Crystal record: MgCdZnWO6 (R3)

MgCdZnWO6 was derived from Mg2ZnWO6 (R3; itself a constructed crystal) by replacing 50% of the Mg by Cd in an ordered pattern.

How was it computed?
We optimised the atoms and lattice with plane-wave r2SCAN in our DFT code, keeping the symmetry. We then ran the hybrid HSE06 (our DFT code) on the result. For comparison we relaxed it with PBEsol (our DFT code).

Computing times, on virtual CPUs of a shared AMD EPYC server
Method | k-points | One run
r2SCAN (our DFT code) | 6×6×6 | 61 s on 1 CPU
PBEsol (our DFT code) | 6×6×6 | 41 s on 1 CPU
r2SCAN+D3(BJ) (our DFT code) | 6×6×6 | 1.8 min on 1 CPU
TASK (VASP) | 6×6×6 | not given
DD-RSH-CAM (VASP) | 3×3×3 | not given
HSE06 (our DFT code) | 3×3×3 | 32 s on 1 CPU
One run is the wall time to compute the 10-atom cell from scratch, at fixed geometry with those k-points, plus any analysis of its bands, orbitals and charges, which differs between methods. One run of DD-RSH-CAM (VASP) leaves out the run for its permittivity.

Spin-orbit coupling is left out of the properties listed below, though the crystal holds W.

Where are the atoms?
The crystal is trigonal, R3 (No. 146, hexagonal axes), with a = 5.270 Å, c = 13.979 Å. Its sites are O 9b (0.3611, 0.0469, 0.2181), 9b (0.5993, 0.0045, 0.0584); Cd 3a (0, 0, 0.0169); Mg 3a (0, 0, 0.2921); Zn 3a (0, 0, 0.5281); W 3a (0, 0, 0.7949).

What is known of its stability?
At 0 K, r2SCAN finds no imaginary vibration at the zone centre. Its r2SCAN energy of mixing from Mg2ZnWO6 and Cd2ZnWO6 in the R3 structure is +9 meV/atom.

What does the calculation predict?
Property | r2SCAN | HSE06 | PBEsol
Band gap (eV) | 3.15 | 4.24 | 2.70
Formation energy (eV/atom) | −2.116 | n/a | −1.948
Volume per atom (Å³) | 11.21 | n/a | 11.19
Mean static permittivity | 22.9 | n/a | 24.8
Bulk modulus (GPa) | n/a | n/a | 143

In r2SCAN the gap is indirect; the valence edge is mainly O p. The hybrid DD-RSH-CAM in the program VASP disagrees on the band gap, giving 5.34 eV. TASK in the program GPAW has no result, as it didn't converge within the allowed steps.